Relaxed surfaces of BiSb2Te4 (R-3m)

Miller indices refer to the conventional cell with roughly a = 4.5 Å, c = 40.1 Å. A slab's termination, or an adsorbate's site, needn't be the most stable one. Unless it was free, the lattice is the bulk crystal's, which may come from another functional.

A (0001) slab with O added as an adsorbate (Bi3OSb6Te12), relaxed in RPBE with the first 15 atoms held:
22
Lattice="0 7.8138 0 -6.767 3.9069 0 0 0 25.0753" pbc="T T F"
Te 0 0 5.802
Te -2.256 3.907 5.802
Te -4.511 7.814 5.802
Sb -4.511 2.605 7.323
Sb 0 2.605 7.323
Sb -2.256 6.512 7.323
Te -2.256 1.302 9.419
Te -4.511 5.209 9.419
Te 0 5.209 9.419
Bi 0 0 11.288
Bi -2.256 3.907 11.288
Bi -4.511 7.814 11.288
Te -4.511 2.605 13.156
Te 0 2.605 13.156
Te -2.256 6.512 13.156
O -0.281 0.162 16.18
Sb -0.286 2.267 16.745
Sb -2.107 6.928 16.745
Sb -5.225 3.017 16.766
Te -2.576 1.487 18.355
Te -0.293 5.337 18.356
Te -4.769 5.399 18.356

A (0001) slab with CO added as an adsorbate (Bi3COSb6Te12), relaxed in RPBE with the first 15 atoms held:
23
Lattice="0 7.8138 0 -6.767 3.9069 0 0 0 25.0753" pbc="T T F"
Te 0 0 5.802
Te -2.256 3.907 5.802
Te -4.511 7.814 5.802
Sb -4.511 2.605 7.323
Sb 0 2.605 7.323
Sb -2.256 6.512 7.323
Te -2.256 1.302 9.419
Te -4.511 5.209 9.419
Te 0 5.209 9.419
Bi 0 0 11.288
Bi -2.256 3.907 11.288
Bi -4.511 7.814 11.288
Te -4.511 2.605 13.156
Te 0 2.605 13.156
Te -2.256 6.512 13.156
Sb -2.255 1.302 15.24
Sb -4.51 5.209 15.237
Sb -6.766 9.115 15.238
Te -6.766 3.907 16.761
Te -2.256 3.908 16.761
Te -4.511 7.814 16.762
C -6.734 3.897 21.439
O -6.63 4.975 21.795

A (0001) slab with C added as an adsorbate (Bi3CSb6Te12), relaxed in RPBE with the first 15 atoms held:
22
Lattice="0 7.8138 0 -6.767 3.9069 0 0 0 25.0753" pbc="T T F"
Te 0 0 5.802
Te -2.256 3.907 5.802
Te -4.511 7.814 5.802
Sb -4.511 2.605 7.323
Sb 0 2.605 7.323
Sb -2.256 6.512 7.323
Te -2.256 1.302 9.419
Te -4.511 5.209 9.419
Te 0 5.209 9.419
Bi 0 0 11.288
Bi -2.256 3.907 11.288
Bi -4.511 7.814 11.288
Te -4.511 2.605 13.156
Te 0 2.605 13.156
Te -2.256 6.512 13.156
Sb -4.283 5.508 15.361
Sb -0.091 5.934 15.612
Sb -1.942 1.578 15.677
Te -2.028 4.288 16.935
C -4.82 6.812 16.941
Te -4.622 8.846 17.371
Te -6.272 5.414 17.547

A (0001) slab with C added as an adsorbate (Bi3CSb6Te12), relaxed in RPBE with the first 15 atoms held:
22
Lattice="0 7.8138 0 -6.767 3.9069 0 0 0 25.0753" pbc="T T F"
Te 0 0 5.802
Te -2.256 3.907 5.802
Te -4.511 7.814 5.802
Sb -4.511 2.605 7.323
Sb 0 2.605 7.323
Sb -2.256 6.512 7.323
Te -2.256 1.302 9.419
Te -4.511 5.209 9.419
Te 0 5.209 9.419
Bi 0 0 11.288
Bi -2.256 3.907 11.288
Bi -4.511 7.814 11.288
Te -4.511 2.605 13.156
Te 0 2.605 13.156
Te -2.256 6.512 13.156
C 0 2.605 15.335
Sb -1.813 1.558 16.167
Sb 0 4.698 16.167
Sb -4.954 5.465 16.167
Te 0 0.098 17.857
Te -2.171 3.858 17.857
Te -4.596 7.765 17.857

A (0001) slab with CO2H added as an adsorbate (Bi3CHO2Sb6Te12), relaxed in RPBE with the first 15 atoms held:
25
Lattice="0 7.8138 0 -6.767 3.9069 0 0 0 25.0753" pbc="T T F"
Te 0 0 5.802
Te -2.256 3.907 5.802
Te -4.511 7.814 5.802
Sb -4.511 2.605 7.323
Sb 0 2.605 7.323
Sb -2.256 6.512 7.323
Te -2.256 1.302 9.419
Te -4.511 5.209 9.419
Te 0 5.209 9.419
Bi 0 0 11.288
Bi -2.256 3.907 11.288
Bi -4.511 7.814 11.288
Te -4.511 2.605 13.156
Te 0 2.605 13.156
Te -2.256 6.512 13.156
Sb -0.032 5.118 15.443
Sb -2.351 9.134 15.443
Sb -4.983 4.937 17.03
Te -1.801 3.596 17.147
Te -4.554 8.363 17.147
Te -0.703 7.408 17.259
C -4.907 4.981 19.296
O -3.772 5.636 19.702
O -5.715 4.514 20.072
H -3.783 5.63 20.684
